Relaxed structures from a DFT study of a vacancy of Hf in free-standing monolayer 1T-HfSe2

They can include metastable forms and reference structures, such as a clean host or a free molecule. Learned potentials proposed many of the starting structures, and made any amorphous part.

A slab (Hf35Se72, charge -1, net moment 1 μB), relaxed in rev-vdW-DF2:
107
Lattice="22.4991 0 0 -11.2495 19.4848 0 0 0 19" pbc="T T F"
Se 1.993 1.239 7.57
Se 5.728 1.106 7.726
Se 7.531 4.342 7.843
Se -0.07 4.366 7.83
Se 3.77 4.379 7.777
Se -7.502 17.176 7.773
Se 9.401 1.07 7.894
Se 11.268 4.33 7.911
Se 15.004 4.317 7.943
Se 18.709 4.343 7.923
Se -1.891 7.588 7.898
Se 1.852 7.609 7.86
Se 5.644 7.612 7.867
Se 9.385 7.594 7.905
Se 13.126 7.579 7.928
Se 16.857 7.586 7.914
Se -3.747 10.813 7.908
Se 0.002 10.843 7.906
Se 14.983 10.818 7.916
Se 3.757 10.859 7.915
Se 7.515 10.872 7.945
Se -5.623 14.024 7.891
Se 13.073 14.016 7.91
Se -1.857 14.077 7.905
Se 1.9 14.09 7.95
Se -3.718 17.315 7.86
Se 0.035 17.319 7.933
Se 16.889 1.048 8.024
Se 13.147 1.069 7.963
Se 20.491 1.084 7.993
Se 11.246 10.842 7.961
Se 5.645 14.126 8.003
Se 3.806 17.322 8.012
Se 9.402 14.214 8.099
Se 7.623 17.284 8.144
Se 11.379 17.737 8.553
Hf 3.65 0.067 9.046
Hf 1.788 3.171 9.329
Hf 5.574 3.243 9.338
Hf 9.348 3.234 9.445
Hf 3.716 6.452 9.388
Hf 7.477 6.495 9.437
Hf -5.625 16.277 9.403
Hf -3.796 19.482 9.444
Hf 11.254 0.012 9.509
Hf -1.812 3.14 9.497
Hf 13.134 3.232 9.511
Hf 16.905 3.242 9.527
Hf -3.713 6.433 9.491
Hf -0.009 6.465 9.458
Hf 11.243 6.473 9.484
Hf 15.002 6.488 9.501
Hf -5.593 9.688 9.491
Hf -1.869 9.737 9.481
Hf 1.885 9.726 9.471
Hf 5.613 9.745 9.473
Hf 9.366 9.74 9.501
Hf 13.105 9.738 9.517
Hf -7.453 12.909 9.491
Hf -3.736 13.005 9.465
Hf 0.023 12.985 9.497
Hf 3.776 13.006 9.537
Hf 7.526 13.029 9.542
Hf -9.271 16.058 9.496
Hf -1.869 16.244 9.481
Hf 1.886 16.257 9.543
Hf 15.054 0.008 9.592
Hf 11.215 13.009 9.585
Hf 5.655 16.279 9.649
Hf 18.861 0.038 9.666
Hf 9.366 16.357 9.952
Se -9.801 18.495 10.446
Se 3.724 2.044 10.849
Se -5.758 18.449 10.892
Se 7.446 2.176 10.982
Se 0.067 2.287 11.004
Se 1.899 5.388 10.964
Se 5.596 5.369 10.971
Se 9.348 5.401 11.031
Se 3.75 8.634 11.018
Se 7.483 8.629 11.049
Se 0.01 8.653 11.039
Se -3.76 15.166 11.023
Se -1.921 18.412 11.038
Se 11.218 2.176 11.066
Se 14.983 2.2 11.122
Se 13.109 5.421 11.074
Se 16.874 5.434 11.085
Se -1.867 5.459 11.064
Se 11.238 8.647 11.077
Se -3.748 8.681 11.068
Se 15.009 8.652 11.073
Se -5.609 11.918 11.066
Se -1.876 11.907 11.053
Se 1.866 11.892 11.07
Se 5.621 11.877 11.089
Se 9.363 11.875 11.125
Se 13.167 11.88 11.093
Se 3.723 15.134 11.14
Se -7.423 15.169 11.078
Se -0.019 15.154 11.076
Se 1.836 18.403 11.114
Se 18.751 2.246 11.161
Se 11.376 15.082 11.219
Se 5.568 18.41 11.21
Se 7.425 15.074 11.264
Se 9.173 18.376 11.43

A slab (Hf35Se72, charge -2), relaxed in rev-vdW-DF2:
107
Lattice="22.4991 0 0 -11.2495 19.4848 0 0 0 19" pbc="T T F"
Se 1.977 1.244 7.555
Se 5.725 1.098 7.708
Se 7.53 4.34 7.838
Se -0.077 4.37 7.829
Se 3.769 4.392 7.768
Se -7.5 17.161 7.765
Se 9.4 1.071 7.899
Se 11.268 4.331 7.918
Se 18.705 4.345 7.93
Se -1.895 7.593 7.907
Se 1.847 7.615 7.865
Se 5.644 7.625 7.869
Se 9.384 7.593 7.908
Se 13.124 7.582 7.937
Se 16.854 7.586 7.922
Se -3.747 10.813 7.919
Se 0.003 10.848 7.92
Se 14.985 10.817 7.925
Se 3.757 10.866 7.93
Se -5.624 14.023 7.9
Se 13.068 14.008 7.917
Se -1.858 14.079 7.918
Se -3.711 17.31 7.865
Se 16.875 1.05 8.038
Se 13.141 1.067 7.976
Se 20.47 1.087 7.993
Se 14.999 4.317 7.953
Se 11.246 10.841 7.969
Se 7.518 10.886 7.958
Se 1.899 14.098 7.972
Se 5.645 14.133 8.028
Se 0.04 17.316 7.951
Se 3.812 17.32 8.04
Se 9.4 14.23 8.124
Se 7.629 17.28 8.174
Se 11.376 17.724 8.564
Hf 3.652 0.07 9.015
Hf 1.779 3.158 9.315
Hf 5.57 3.246 9.32
Hf 9.342 3.227 9.446
Hf 3.711 6.443 9.389
Hf 7.479 6.5 9.433
Hf -5.631 16.272 9.406
Hf -3.794 19.477 9.438
Hf 11.265 0.013 9.52
Hf -1.812 3.139 9.499
Hf 13.134 3.233 9.519
Hf 16.904 3.237 9.535
Hf -3.711 6.428 9.499
Hf -0.005 6.464 9.464
Hf 11.24 6.468 9.49
Hf 15.006 6.487 9.508
Hf -5.592 9.686 9.499
Hf -1.87 9.734 9.492
Hf 1.883 9.728 9.483
Hf 5.607 9.736 9.482
Hf 9.365 9.747 9.504
Hf 13.101 9.73 9.526
Hf -7.448 12.902 9.5
Hf -3.727 13.004 9.474
Hf 0.029 12.984 9.512
Hf -9.27 16.058 9.5
Hf -1.873 16.248 9.498
Hf 15.065 0.008 9.612
Hf 3.785 13.008 9.557
Hf 7.529 13.025 9.564
Hf 11.224 13.013 9.595
Hf 1.882 16.258 9.57
Hf 18.875 0.039 9.685
Hf 5.654 16.284 9.682
Hf 9.364 16.358 9.986
Se -9.786 18.495 10.437
Se 3.72 2.034 10.827
Se -5.774 18.459 10.878
Se 7.437 2.179 10.975
Se 0.073 2.301 11.006
Se 1.903 5.395 10.962
Se 5.594 5.359 10.962
Se 9.342 5.405 11.031
Se 3.755 8.638 11.026
Se 0.012 8.654 11.047
Se -3.761 15.166 11.032
Se -1.936 18.417 11.044
Se 11.212 2.18 11.073
Se 14.982 2.209 11.136
Se 13.105 5.423 11.081
Se 16.873 5.438 11.092
Se -1.866 5.458 11.068
Se 7.484 8.624 11.051
Se 11.237 8.65 11.083
Se -3.746 8.682 11.077
Se 15.009 8.652 11.081
Se -5.61 11.915 11.075
Se -1.878 11.909 11.064
Se 1.865 11.892 11.085
Se 5.624 11.88 11.104
Se 9.365 11.869 11.137
Se 13.168 11.882 11.101
Se -7.415 15.172 11.084
Se -0.018 15.155 11.095
Se 1.825 18.411 11.134
Se 18.754 2.253 11.17
Se 3.727 15.134 11.165
Se 11.389 15.077 11.235
Se 5.563 18.417 11.234
Se 7.438 15.076 11.294
Se 9.185 18.396 11.445
